Relaxed surfaces of N9Ti10In2 (R-3m)

Miller indices refer to the conventional cell with roughly a = 3.0 Å, c = 88.7 Å. A slab's termination, or an adsorbate's site, needn't be the most stable one. Unless it was free, the lattice is the bulk crystal's, which may come from another functional.

A (0001) slab (2 In, 9 N and 10 Ti atoms), relaxed in r2SCAN:
21
Lattice="3.0165 0 0 -1.5083 2.6124 0 0 0 41.2157" pbc="T T F"
In 0 0 7.286
Ti 1.508 0.871 9.745
N 0 1.742 10.864
Ti 0 0 12.078
N 1.508 0.871 13.312
Ti 0 1.742 14.558
N 0 0 15.746
Ti 1.508 0.871 16.95
N 0 1.742 18.181
Ti 0 0 19.407
N 1.508 0.871 20.608
Ti 0 1.742 21.809
N 0 0 23.035
Ti 1.508 0.871 24.266
N 0 1.742 25.469
Ti 0 0 26.657
N 1.508 0.871 27.904
Ti 0 1.742 29.138
N 0 0 30.352
Ti 1.508 0.871 31.471
In 0 1.742 33.929
